Relaxed structures: P-31c Ti6O(0001) on P63/mmc Mg(0001)

7 cells of Ti6O(0001) on 19 of Mg(0001), with [5-4-10] along [7-810]; the film is strained by +1.6% and +1.6% in the plane and −0.5% along its normal. The learned potential PET-MAD placed the film on the substrate, for up to three pairs of terminations. DFT then relaxed up to 6 Å on each side of the interface, with the rest of the substrate held and the rest of the film rigid, and the same atoms of each slab alone.

The interface (95 Mg, 21 O and 126 Ti atoms), relaxed in r2SCAN+rVV10:
242
Lattice="-1.5709 -13.6042 0 10.9962 -8.1625 0 0 0 40.32" pbc="T T F"
Mg 6.284 -18.139 7.438
Mg 9.425 -18.139 7.438
Mg 1.571 -15.418 7.438
Mg 4.713 -15.418 7.438
Mg 7.855 -15.418 7.438
Mg 0 -12.697 7.438
Mg 3.142 -12.697 7.438
Mg 6.284 -12.697 7.438
Mg 9.425 -12.697 7.438
Mg 1.571 -9.976 7.438
Mg 4.713 -9.976 7.438
Mg 7.855 -9.976 7.438
Mg 0 -7.255 7.438
Mg 3.142 -7.255 7.438
Mg 6.284 -7.255 7.438
Mg 9.425 -7.255 7.438
Mg 1.571 -4.534 7.438
Mg 4.713 -4.534 7.438
Mg 0 -1.814 7.438
Mg 9.427 -19.954 10.054
Mg 4.714 -17.233 10.054
Mg 7.856 -17.233 10.054
Mg 0.001 -14.512 10.054
Mg 3.143 -14.512 10.054
Mg 6.285 -14.512 10.054
Mg 9.427 -14.512 10.054
Mg 1.572 -11.791 10.054
Mg 4.714 -11.791 10.054
Mg 7.856 -11.791 10.054
Mg 0.001 -9.07 10.054
Mg 3.143 -9.07 10.054
Mg 6.285 -9.071 10.054
Mg 9.427 -9.071 10.054
Mg 1.572 -6.35 10.054
Mg 4.714 -6.35 10.054
Mg 7.856 -6.35 10.054
Mg 0.001 -3.629 10.054
Mg 3.143 -3.629 10.054
Mg 6.283 -18.139 12.651
Mg 9.425 -18.139 12.651
Mg 1.571 -15.418 12.651
Mg 4.713 -15.418 12.651
Mg 7.854 -15.418 12.651
Mg 0 -12.697 12.651
Mg 3.142 -12.697 12.651
Mg 6.283 -12.697 12.651
Mg 9.425 -12.697 12.651
Mg 1.571 -9.976 12.651
Mg 4.713 -9.976 12.651
Mg 7.854 -9.976 12.651
Mg 0 -7.256 12.651
Mg 3.142 -7.256 12.651
Mg 6.283 -7.256 12.651
Mg 9.425 -7.256 12.651
Mg 1.571 -4.535 12.651
Mg 4.713 -4.535 12.651
Mg 0 -1.814 12.651
Mg 9.415 -19.984 15.238
Mg 7.848 -17.268 15.25
Mg 4.718 -17.238 15.225
Mg -0.002 -14.5 15.239
Mg 3.19 -14.499 15.249
Mg 6.337 -14.506 15.221
Mg 9.426 -14.509 15.231
Mg 1.586 -11.788 15.248
Mg 4.752 -11.776 15.239
Mg 7.874 -11.789 15.217
Mg -0.014 -9.069 15.244
Mg 6.273 -9.079 15.235
Mg 9.417 -9.096 15.218
Mg 3.133 -9.047 15.249
Mg 7.834 -6.401 15.22
Mg 1.532 -6.315 15.232
Mg 4.674 -6.325 15.239
Mg -0.025 -3.61 15.22
Mg 3.105 -3.586 15.217
Mg 6.224 -18.393 17.791
Mg 9.429 -18.284 17.816
Mg 8.012 -15.553 17.834
Mg 4.982 -15.43 17.787
Mg 1.653 -15.191 17.831
Mg 0.018 -12.669 17.827
Mg 6.441 -12.733 17.823
Mg 9.463 -12.668 17.813
Mg 3.289 -12.635 17.829
Mg 1.549 -9.968 17.814
Mg 4.66 -9.991 17.828
Mg 7.793 -10.039 17.817
Mg 9.315 -7.407 17.821
Mg 6.041 -7.345 17.829
Mg -0.014 -7.237 17.813
Mg 2.963 -7.163 17.817
Mg 4.575 -4.36 17.757
Mg 1.49 -4.334 17.826
Mg -0.04 -1.747 17.823
Ti 8.37 -19.782 20.389
Ti 9.193 -16.905 20.39
Ti 4.029 -15.478 20.436
Ti 6.993 -14.69 20.394
Ti 10.049 -14.188 20.38
Ti -0.709 -13.979 20.393
Ti 2.066 -13.331 20.39
Ti 5.042 -12.582 20.389
Ti 8.027 -11.933 20.354
Ti 0.204 -11.048 20.361
Ti 3.108 -10.469 20.367
Ti 6.119 -9.76 20.389
Ti 9.058 -9.139 20.36
Ti 1.143 -8.271 20.361
Ti 4.175 -7.681 20.396
Ti 7.162 -6.843 20.414
Ti 2.049 -5.549 20.398
Ti -0.038 -3.293 20.357
Ti 2.837 -2.752 20.411
Ti 6.31 -17.488 20.451
Ti 5.026 -4.876 20.466
Ti 7.953 -18.21 22.584
Ti 2.971 -16.737 22.6
Ti 5.802 -15.94 22.596
Ti 8.696 -15.31 22.563
Ti 0.962 -14.57 22.568
Ti 3.843 -13.741 22.574
Ti 6.776 -13.067 22.59
Ti 9.646 -12.525 22.569
Ti -1.008 -12.233 22.577
Ti 1.865 -11.597 22.562
Ti 4.737 -10.899 22.58
Ti 7.727 -10.254 22.574
Ti 10.646 -9.732 22.566
Ti -0.191 -9.406 22.556
Ti 2.757 -8.73 22.554
Ti 5.779 -8.039 22.574
Ti 8.68 -7.492 22.587
Ti 0.717 -6.612 22.579
Ti 3.629 -5.947 22.594
Ti 6.647 -5.206 22.61
Ti 1.573 -3.769 22.594
O 9.572 -18.72 23.799
O 4.62 -17.165 23.822
O 8.406 -13.658 23.803
O 3.485 -12.097 23.799
O 7.357 -8.607 23.805
O 2.375 -7.09 23.802
O 1.256 -2.056 23.804
Ti 8.314 -19.854 25.023
Ti 6.259 -17.651 25.029
Ti 9.214 -17.044 25.019
Ti 4.223 -15.502 25.029
Ti 7.16 -14.796 25.027
Ti 10.046 -14.186 25.01
Ti -0.682 -13.971 25.009
Ti 2.219 -13.259 25.017
Ti 5.099 -12.632 25.02
Ti 8.073 -11.998 25.029
Ti 0.186 -11.068 25.026
Ti 3.126 -10.456 25.03
Ti 6.078 -9.763 25.013
Ti 8.959 -9.139 25.03
Ti 1.132 -8.23 25.028
Ti 4.011 -7.609 25.018
Ti 6.99 -6.95 25.026
Ti 2.023 -5.428 25.024
Ti 4.952 -4.74 25.031
Ti -0.011 -3.176 25.03
Ti 2.866 -2.56 25.028
Ti 7.899 -18.185 27.256
Ti 2.962 -16.63 27.256
Ti 5.922 -16.006 27.256
Ti 8.8 -15.381 27.26
Ti 0.985 -14.451 27.256
Ti 3.862 -13.826 27.26
Ti 6.777 -13.132 27.256
Ti 9.737 -12.508 27.256
Ti -1.075 -12.271 27.26
Ti 1.84 -11.577 27.256
Ti 4.8 -10.953 27.256
Ti 7.678 -10.328 27.26
Ti 10.592 -9.634 27.256
Ti -0.137 -9.398 27.256
Ti 2.74 -8.773 27.26
Ti 5.655 -8.079 27.256
Ti 8.615 -7.455 27.256
Ti 0.718 -6.524 27.256
Ti 3.678 -5.9 27.256
Ti 6.555 -5.275 27.26
Ti 1.618 -3.72 27.26
O 7.542 -16.523 28.481
O 2.605 -14.969 28.481
O 6.42 -11.47 28.481
O 1.483 -9.915 28.481
O 10.235 -7.972 28.481
O 5.298 -6.417 28.481
O 0.36 -4.862 28.481
Ti 8.288 -19.913 29.689
Ti 6.28 -17.675 29.689
Ti 9.162 -17.039 29.691
Ti 4.225 -15.485 29.691
Ti 7.166 -14.86 29.689
Ti 10.095 -14.176 29.689
Ti -0.712 -13.93 29.691
Ti 2.228 -13.306 29.689
Ti 5.158 -12.622 29.689
Ti 8.04 -11.986 29.691
Ti 0.221 -11.067 29.689
Ti 3.103 -10.432 29.691
Ti 6.043 -9.807 29.689
Ti 8.973 -9.123 29.689
Ti 1.107 -8.253 29.689
Ti 4.036 -7.569 29.689
Ti 6.918 -6.933 29.691
Ti 1.981 -5.379 29.691
Ti 4.921 -4.754 29.689
Ti -0.016 -3.2 29.689
Ti 2.914 -2.516 29.689
Ti 7.978 -18.234 31.901
Ti 3.041 -16.679 31.901
Ti 5.841 -16.055 31.902
Ti 8.8 -15.29 31.899
Ti 0.904 -14.5 31.902
Ti 3.863 -13.735 31.899
Ti 6.856 -13.181 31.901
Ti 9.656 -12.557 31.902
Ti -1.074 -12.18 31.899
Ti 1.919 -11.626 31.901
Ti 4.719 -11.002 31.902
Ti 7.678 -10.237 31.899
Ti 10.671 -9.683 31.901
Ti -0.218 -9.447 31.902
Ti 2.741 -8.682 31.899
Ti 5.734 -8.128 31.901
Ti 8.534 -7.504 31.902
Ti 0.797 -6.573 31.901
Ti 3.597 -5.949 31.902
Ti 6.556 -5.184 31.899
Ti 1.619 -3.629 31.899
O 9.558 -18.73 32.892
O 4.621 -17.175 32.892
O 8.436 -13.677 32.892
O 3.499 -12.122 32.892
O 7.314 -8.624 32.892
O 2.377 -7.069 32.892
O 1.254 -2.016 32.892

The strained slab of P-31c Ti6O(0001) alone (21 O and 126 Ti atoms), relaxed in r2SCAN+rVV10:
147
Lattice="-1.5709 -13.6042 0 10.9962 -8.1625 0 0 0 25.6" pbc="T T F"
Ti 8.279 -19.899 6.572
Ti 6.281 -17.696 6.572
Ti 9.186 -17.031 6.577
Ti 4.249 -15.474 6.576
Ti 7.156 -14.849 6.573
Ti 10.096 -14.194 6.571
Ti -0.689 -13.922 6.577
Ti 2.221 -13.296 6.573
Ti 5.158 -12.64 6.571
Ti 8.065 -11.976 6.575
Ti 0.221 -11.088 6.571
Ti 3.128 -10.421 6.576
Ti 6.032 -9.794 6.573
Ti 8.977 -9.144 6.571
Ti 1.096 -8.241 6.574
Ti 4.037 -7.589 6.571
Ti 6.941 -6.922 6.576
Ti 2.003 -5.37 6.575
Ti 4.912 -4.742 6.574
Ti -0.028 -3.186 6.572
Ti 2.916 -2.535 6.571
Ti 7.941 -18.215 8.723
Ti 3.005 -16.659 8.722
Ti 5.87 -16.023 8.722
Ti 8.809 -15.321 8.721
Ti 0.932 -14.467 8.723
Ti 3.872 -13.767 8.722
Ti 6.82 -13.162 8.721
Ti 9.685 -12.524 8.723
Ti -1.067 -12.213 8.722
Ti 1.883 -11.607 8.721
Ti 4.748 -10.969 8.723
Ti 7.685 -10.268 8.72
Ti 10.634 -9.663 8.724
Ti -0.189 -9.417 8.723
Ti 2.749 -8.713 8.722
Ti 5.697 -8.108 8.723
Ti 8.562 -7.471 8.721
Ti 0.76 -6.555 8.722
Ti 3.624 -5.916 8.722
Ti 6.563 -5.216 8.723
Ti 1.625 -3.661 8.72
O 9.557 -18.724 9.962
O 4.62 -17.168 9.962
O 8.435 -13.67 9.961
O 3.498 -12.115 9.962
O 7.313 -8.617 9.961
O 2.376 -7.062 9.961
O 1.254 -2.01 9.962
Ti 8.3 -19.871 11.177
Ti 6.243 -17.686 11.175
Ti 9.195 -17.058 11.176
Ti 4.258 -15.503 11.177
Ti 7.177 -14.817 11.176
Ti 10.058 -14.188 11.176
Ti -0.679 -13.949 11.177
Ti 2.241 -13.262 11.177
Ti 5.122 -12.633 11.175
Ti 8.072 -12.005 11.176
Ti 0.185 -11.079 11.175
Ti 3.135 -10.45 11.176
Ti 6.055 -9.764 11.176
Ti 8.936 -9.135 11.175
Ti 1.118 -8.209 11.177
Ti 3.999 -7.579 11.175
Ti 6.951 -6.952 11.177
Ti 2.013 -5.397 11.177
Ti 4.933 -4.711 11.177
Ti -0.003 -3.157 11.177
Ti 2.877 -2.528 11.175
Ti 7.897 -18.181 13.407
Ti 2.96 -16.626 13.407
Ti 5.919 -16.002 13.407
Ti 8.797 -15.377 13.411
Ti 0.982 -14.447 13.407
Ti 3.86 -13.822 13.411
Ti 6.775 -13.128 13.407
Ti 9.734 -12.504 13.407
Ti -1.077 -12.267 13.411
Ti 1.837 -11.573 13.407
Ti 4.797 -10.949 13.407
Ti 7.675 -10.323 13.411
Ti 10.589 -9.63 13.407
Ti -0.14 -9.394 13.407
Ti 2.738 -8.769 13.411
Ti 5.652 -8.075 13.407
Ti 8.612 -7.451 13.407
Ti 0.715 -6.52 13.407
Ti 3.675 -5.896 13.407
Ti 6.553 -5.271 13.411
Ti 1.616 -3.716 13.411
O 7.539 -16.519 14.633
O 2.602 -14.964 14.633
O 6.417 -11.466 14.633
O 1.48 -9.911 14.633
O 10.232 -7.968 14.633
O 5.295 -6.413 14.633
O 0.358 -4.858 14.633
Ti 8.285 -19.909 15.841
Ti 6.278 -17.67 15.841
Ti 9.16 -17.035 15.842
Ti 4.223 -15.48 15.842
Ti 7.163 -14.856 15.841
Ti 10.093 -14.172 15.841
Ti -0.714 -13.926 15.842
Ti 2.226 -13.301 15.841
Ti 5.156 -12.617 15.841
Ti 8.038 -11.982 15.842
Ti 0.219 -11.063 15.841
Ti 3.101 -10.427 15.842
Ti 6.041 -9.803 15.841
Ti 8.971 -9.119 15.841
Ti 1.104 -8.248 15.841
Ti 4.034 -7.564 15.841
Ti 6.916 -6.929 15.842
Ti 1.979 -5.374 15.842
Ti 4.919 -4.75 15.841
Ti -0.018 -3.195 15.841
Ti 2.912 -2.511 15.841
Ti 8.798 -15.286 18.05
Ti 3.861 -13.731 18.05
Ti -1.077 -12.176 18.05
Ti 7.675 -10.233 18.05
Ti 2.738 -8.678 18.05
Ti 6.553 -5.18 18.05
Ti 1.616 -3.625 18.05
Ti 7.976 -18.23 18.053
Ti 3.039 -16.675 18.053
Ti 5.838 -16.051 18.053
Ti 0.901 -14.496 18.053
Ti 6.854 -13.177 18.053
Ti 9.653 -12.553 18.053
Ti 1.917 -11.622 18.053
Ti 4.716 -10.998 18.053
Ti 10.669 -9.678 18.053
Ti -0.221 -9.443 18.053
Ti 5.732 -8.124 18.053
Ti 8.531 -7.5 18.053
Ti 0.795 -6.569 18.053
Ti 3.594 -5.945 18.053
O 9.555 -18.726 19.043
O 4.618 -17.171 19.043
O 8.433 -13.673 19.043
O 3.496 -12.118 19.043
O 7.311 -8.62 19.043
O 2.374 -7.065 19.043
O 1.252 -2.012 19.043

The interface (95 Mg, 21 O and 126 Ti atoms), relaxed in r2SCAN+rVV10:
242
Lattice="-1.5709 -13.6042 0 10.9962 -8.1625 0 0 0 38.4" pbc="T T F"
Mg 6.284 -18.139 6.969
Mg 9.425 -18.139 6.969
Mg 1.571 -15.418 6.969
Mg 4.713 -15.418 6.969
Mg 7.855 -15.418 6.969
Mg 0 -12.697 6.969
Mg 3.142 -12.697 6.969
Mg 6.284 -12.697 6.969
Mg 9.425 -12.697 6.969
Mg 1.571 -9.976 6.969
Mg 4.713 -9.976 6.969
Mg 7.855 -9.976 6.969
Mg 0 -7.255 6.969
Mg 3.142 -7.255 6.969
Mg 6.284 -7.255 6.969
Mg 9.425 -7.255 6.969
Mg 1.571 -4.534 6.969
Mg 4.713 -4.534 6.969
Mg 0 -1.814 6.969
Mg 9.427 -19.954 9.585
Mg 4.714 -17.233 9.585
Mg 7.856 -17.233 9.585
Mg 0.001 -14.512 9.585
Mg 3.143 -14.512 9.585
Mg 6.285 -14.512 9.585
Mg 9.427 -14.512 9.585
Mg 1.572 -11.791 9.585
Mg 4.714 -11.791 9.585
Mg 7.856 -11.791 9.585
Mg 0.001 -9.07 9.585
Mg 3.143 -9.07 9.585
Mg 6.285 -9.071 9.585
Mg 9.427 -9.071 9.585
Mg 1.572 -6.35 9.585
Mg 4.714 -6.35 9.585
Mg 7.856 -6.35 9.585
Mg 0.001 -3.629 9.585
Mg 3.143 -3.629 9.585
Mg 6.283 -18.139 12.183
Mg 9.425 -18.139 12.183
Mg 1.571 -15.418 12.183
Mg 4.713 -15.418 12.183
Mg 7.854 -15.418 12.183
Mg 0 -12.697 12.183
Mg 3.142 -12.697 12.183
Mg 6.283 -12.697 12.183
Mg 9.425 -12.697 12.183
Mg 1.571 -9.976 12.183
Mg 4.713 -9.976 12.183
Mg 7.854 -9.976 12.183
Mg 0 -7.256 12.183
Mg 3.142 -7.256 12.183
Mg 6.283 -7.256 12.183
Mg 9.425 -7.256 12.183
Mg 1.571 -4.535 12.183
Mg 4.713 -4.535 12.183
Mg 0 -1.814 12.183
Mg 3.171 -14.455 14.725
Mg 6.255 -14.492 14.748
Mg 7.852 -11.791 14.69
Mg 7.886 -6.404 14.729
Mg 1.512 -6.35 14.722
Mg 9.435 -19.952 14.798
Mg 7.859 -17.257 14.754
Mg 4.72 -17.233 14.764
Mg 0.017 -14.495 14.757
Mg 9.387 -14.547 14.755
Mg 1.562 -11.784 14.796
Mg 4.693 -11.732 14.759
Mg -0.003 -9.079 14.797
Mg 3.117 -9.064 14.755
Mg 6.308 -9.051 14.753
Mg 9.48 -9.084 14.761
Mg 4.702 -6.352 14.766
Mg 0.002 -3.654 14.753
Mg 3.147 -3.611 14.767
Mg 6.344 -18.328 17.2
Mg 1.699 -15.266 17.2
Mg 9.306 -12.813 17.233
Mg 6.239 -12.55 17.228
Mg 8.002 -10.014 17.231
Mg 2.935 -7.216 17.206
Mg 7.608 -15.5 17.293
Mg 4.593 -15.415 17.306
Mg 4.771 -9.722 17.3
Mg 6.346 -7.158 17.311
Mg 1.618 -4.638 17.313
Mg 4.712 -4.534 17.272
Mg 0.187 -1.991 17.297
Mg 9.413 -18.214 17.413
Mg 0.065 -12.673 17.41
Mg 3.215 -12.498 17.424
Mg 1.516 -9.932 17.413
Mg 9.562 -7.419 17.426
Mg -0.206 -7.289 17.426
O 0.008 -10.881 18.692
O 9.983 -13.911 18.837
O 4.957 -12.573 18.834
O 8.623 -8.883 18.834
O 6.111 -17.484 18.959
O 3.8 -7.432 18.956
O 2.661 -2.294 18.957
Ti 7.693 -18.003 20.013
Ti 2.713 -16.46 19.954
Ti 5.789 -15.857 20.046
Ti 8.771 -15.089 19.995
Ti 0.748 -14.265 20.014
Ti 3.729 -13.709 20.017
Ti 6.58 -13.032 20.024
Ti 9.569 -12.273 20.025
Ti -1.285 -11.962 19.952
Ti 1.584 -11.461 19.956
Ti 4.533 -10.937 19.997
Ti 7.414 -10.063 20.025
Ti 10.254 -9.343 19.994
Ti -0.291 -9.226 19.955
Ti 2.552 -8.538 20.015
Ti 5.363 -7.974 20.045
Ti 8.252 -7.256 20.021
Ti 0.584 -6.239 20.021
Ti 3.47 -5.746 19.955
Ti 6.381 -5.004 19.953
Ti 1.408 -3.379 20.045
Ti 6.396 -19.155 22.205
Ti 9.364 -18.48 22.184
Ti 4.397 -16.938 22.172
Ti 7.408 -16.3 22.19
Ti 2.397 -14.81 22.202
Ti 5.287 -14.127 22.22
Ti 8.235 -13.442 22.195
Ti 0.325 -12.575 22.185
Ti 3.229 -11.948 22.186
Ti 6.231 -11.295 22.194
Ti 9.094 -10.632 22.194
Ti 1.302 -9.756 22.184
Ti 4.172 -9.152 22.19
Ti 7.113 -8.397 22.22
Ti 10.029 -7.705 22.181
Ti -0.694 -7.553 22.183
Ti 2.2 -6.843 22.205
Ti 5.122 -6.226 22.171
Ti 0.167 -4.683 22.22
Ti 3.044 -4.045 22.171
Ti 0.983 -1.756 22.189
O 8.997 -16.831 23.418
O 4.036 -15.293 23.422
O -0.918 -13.719 23.418
O 7.854 -11.789 23.422
O 2.915 -10.257 23.419
O 6.729 -6.73 23.422
O 1.802 -5.18 23.423
Ti 7.724 -17.997 24.641
Ti 2.787 -16.442 24.641
Ti 5.666 -15.796 24.64
Ti 8.601 -15.179 24.64
Ti 0.729 -14.242 24.64
Ti 3.664 -13.625 24.64
Ti 6.602 -12.944 24.641
Ti 9.481 -12.298 24.64
Ti -1.273 -12.07 24.64
Ti 1.665 -11.389 24.641
Ti 4.544 -10.743 24.64
Ti 7.479 -10.126 24.64
Ti 10.417 -9.445 24.641
Ti -0.393 -9.189 24.64
Ti 2.542 -8.572 24.64
Ti 5.48 -7.891 24.641
Ti 8.359 -7.245 24.64
Ti 0.543 -6.336 24.641
Ti 3.422 -5.69 24.64
Ti 6.357 -5.074 24.64
Ti 1.42 -3.519 24.64
Ti 6.433 -19.153 26.874
Ti 9.371 -18.539 26.875
Ti 4.434 -16.984 26.875
Ti 7.312 -16.337 26.876
Ti 2.375 -14.783 26.876
Ti 5.311 -14.1 26.874
Ti 8.249 -13.486 26.875
Ti 0.374 -12.545 26.874
Ti 3.312 -11.931 26.875
Ti 6.19 -11.284 26.876
Ti 9.126 -10.601 26.874
Ti 1.253 -9.729 26.876
Ti 4.189 -9.047 26.874
Ti 7.127 -8.433 26.875
Ti 10.005 -7.786 26.876
Ti -0.748 -7.492 26.874
Ti 2.19 -6.878 26.875
Ti 5.068 -6.231 26.876
Ti 0.131 -4.676 26.876
Ti 3.067 -3.994 26.874
Ti 1.068 -1.825 26.875
O 6.061 -17.491 28.098
O 9.877 -13.993 28.098
O 4.939 -12.438 28.098
O 0.002 -10.883 28.098
O 8.754 -8.94 28.098
O 3.817 -7.385 28.098
O 2.695 -2.332 28.098
Ti 7.677 -18.004 29.308
Ti 2.74 -16.45 29.308
Ti 5.688 -15.833 29.307
Ti 8.622 -15.142 29.308
Ti 0.751 -14.278 29.307
Ti 3.685 -13.587 29.308
Ti 6.555 -12.951 29.308
Ti 9.503 -12.335 29.307
Ti -1.252 -12.032 29.308
Ti 1.618 -11.397 29.308
Ti 4.566 -10.78 29.307
Ti 7.5 -10.089 29.308
Ti 10.37 -9.453 29.308
Ti -0.371 -9.225 29.307
Ti 2.563 -8.534 29.308
Ti 5.433 -7.898 29.308
Ti 8.381 -7.282 29.307
Ti 0.496 -6.344 29.308
Ti 3.444 -5.727 29.307
Ti 6.378 -5.036 29.308
Ti 1.441 -3.481 29.308
Ti 6.434 -19.184 31.481
Ti 9.339 -18.525 31.479
Ti 4.402 -16.971 31.479
Ti 7.339 -16.323 31.477
Ti 2.402 -14.768 31.477
Ti 5.312 -14.131 31.481
Ti 8.217 -13.472 31.479
Ti 0.375 -12.576 31.481
Ti 3.28 -11.918 31.479
Ti 6.217 -11.27 31.477
Ti 9.127 -10.633 31.481
Ti 1.28 -9.715 31.477
Ti 4.19 -9.078 31.481
Ti 7.095 -8.419 31.479
Ti 10.032 -7.771 31.477
Ti -0.747 -7.523 31.481
Ti 2.158 -6.865 31.479
Ti 5.095 -6.217 31.477
Ti 0.158 -4.662 31.477
Ti 3.068 -4.025 31.481
Ti 1.036 -1.812 31.479

The strained slab of P-31c Ti6O(0001) alone (21 O and 126 Ti atoms), relaxed in r2SCAN+rVV10:
147
Lattice="-1.5709 -13.6042 0 10.9962 -8.1625 0 0 0 25.6" pbc="T T F"
O 6.061 -17.488 6.583
O 9.876 -13.989 6.583
O 4.939 -12.435 6.583
O 0.002 -10.879 6.583
O 8.754 -8.936 6.583
O 3.817 -7.381 6.583
O 2.695 -2.328 6.583
Ti 7.647 -17.997 7.552
Ti 2.711 -16.442 7.552
Ti 5.705 -15.859 7.551
Ti 8.642 -15.11 7.553
Ti 0.769 -14.303 7.552
Ti 3.705 -13.555 7.553
Ti 6.525 -12.944 7.552
Ti 9.521 -12.361 7.552
Ti -1.232 -12 7.553
Ti 1.588 -11.388 7.551
Ti 4.584 -10.806 7.551
Ti 7.52 -10.056 7.553
Ti 10.34 -9.446 7.552
Ti -0.354 -9.251 7.552
Ti 2.583 -8.502 7.553
Ti 5.403 -7.89 7.551
Ti 8.399 -7.307 7.552
Ti 0.466 -6.336 7.552
Ti 3.461 -5.752 7.552
Ti 6.397 -5.004 7.553
Ti 1.461 -3.449 7.552
Ti 6.411 -19.189 9.754
Ti 9.348 -18.499 9.753
Ti 4.411 -16.944 9.754
Ti 7.353 -16.337 9.753
Ti 2.416 -14.782 9.754
Ti 5.29 -14.136 9.754
Ti 8.227 -13.446 9.754
Ti 0.353 -12.581 9.754
Ti 3.289 -11.891 9.753
Ti 6.231 -11.284 9.754
Ti 9.104 -10.637 9.754
Ti 1.294 -9.729 9.754
Ti 4.168 -9.083 9.754
Ti 7.104 -8.393 9.753
Ti 10.046 -7.786 9.753
Ti -0.77 -7.528 9.754
Ti 2.167 -6.838 9.754
Ti 5.109 -6.232 9.754
Ti 0.172 -4.676 9.753
Ti 3.046 -4.029 9.754
Ti 1.046 -1.785 9.753
O 8.976 -16.841 10.981
O 4.039 -15.286 10.98
O -0.898 -13.731 10.98
O 7.854 -11.788 10.981
O 2.917 -10.233 10.98
O 6.732 -6.735 10.981
O 1.795 -5.18 10.981
Ti 7.724 -17.995 12.198
Ti 2.787 -16.441 12.198
Ti 5.666 -15.795 12.197
Ti 8.601 -15.178 12.197
Ti 0.729 -14.24 12.197
Ti 3.664 -13.623 12.197
Ti 6.602 -12.942 12.198
Ti 9.481 -12.297 12.197
Ti -1.273 -12.069 12.197
Ti 1.665 -11.387 12.198
Ti 4.544 -10.742 12.197
Ti 7.479 -10.125 12.197
Ti 10.417 -9.444 12.198
Ti -0.393 -9.187 12.197
Ti 2.542 -8.57 12.197
Ti 5.48 -7.889 12.198
Ti 8.359 -7.244 12.197
Ti 0.543 -6.335 12.198
Ti 3.422 -5.689 12.197
Ti 6.357 -5.072 12.197
Ti 1.42 -3.517 12.197
Ti 6.433 -19.151 14.431
Ti 9.371 -18.537 14.432
Ti 4.434 -16.983 14.432
Ti 7.313 -16.336 14.433
Ti 2.376 -14.781 14.433
Ti 5.311 -14.098 14.431
Ti 8.249 -13.484 14.432
Ti 0.374 -12.543 14.431
Ti 3.312 -11.93 14.432
Ti 6.19 -11.283 14.433
Ti 9.126 -10.6 14.431
Ti 1.253 -9.728 14.433
Ti 4.189 -9.045 14.431
Ti 7.127 -8.431 14.432
Ti 10.005 -7.785 14.433
Ti -0.748 -7.49 14.431
Ti 2.19 -6.877 14.432
Ti 5.069 -6.23 14.433
Ti 0.131 -4.675 14.433
Ti 3.067 -3.992 14.431
Ti 1.068 -1.824 14.432
O 6.062 -17.49 15.655
O 9.877 -13.991 15.655
O 4.939 -12.437 15.655
O 0.002 -10.882 15.655
O 8.755 -8.938 15.655
O 3.817 -7.384 15.655
O 2.695 -2.331 15.655
Ti 7.678 -18.003 16.864
Ti 2.74 -16.448 16.864
Ti 5.688 -15.831 16.863
Ti 8.622 -15.14 16.865
Ti 0.751 -14.277 16.863
Ti 3.685 -13.585 16.865
Ti 6.555 -12.95 16.864
Ti 9.503 -12.333 16.863
Ti -1.252 -12.031 16.865
Ti 1.618 -11.395 16.864
Ti 4.566 -10.778 16.863
Ti 7.5 -10.087 16.865
Ti 10.37 -9.452 16.864
Ti -0.371 -9.224 16.863
Ti 2.563 -8.532 16.865
Ti 5.433 -7.897 16.864
Ti 8.381 -7.28 16.863
Ti 0.496 -6.342 16.864
Ti 3.444 -5.725 16.863
Ti 6.378 -5.034 16.865
Ti 1.441 -3.479 16.865
Ti 6.434 -19.182 19.038
Ti 9.339 -18.524 19.035
Ti 4.402 -16.969 19.035
Ti 7.339 -16.321 19.034
Ti 2.402 -14.767 19.034
Ti 5.312 -14.129 19.038
Ti 8.217 -13.471 19.035
Ti 0.375 -12.575 19.038
Ti 3.28 -11.916 19.035
Ti 6.217 -11.268 19.034
Ti 9.127 -10.631 19.038
Ti 1.28 -9.713 19.034
Ti 4.19 -9.076 19.038
Ti 7.095 -8.418 19.035
Ti 10.032 -7.77 19.034
Ti -0.747 -7.522 19.038
Ti 2.158 -6.863 19.035
Ti 5.095 -6.215 19.034
Ti 0.158 -4.66 19.034
Ti 3.068 -4.023 19.038
Ti 1.036 -1.81 19.035
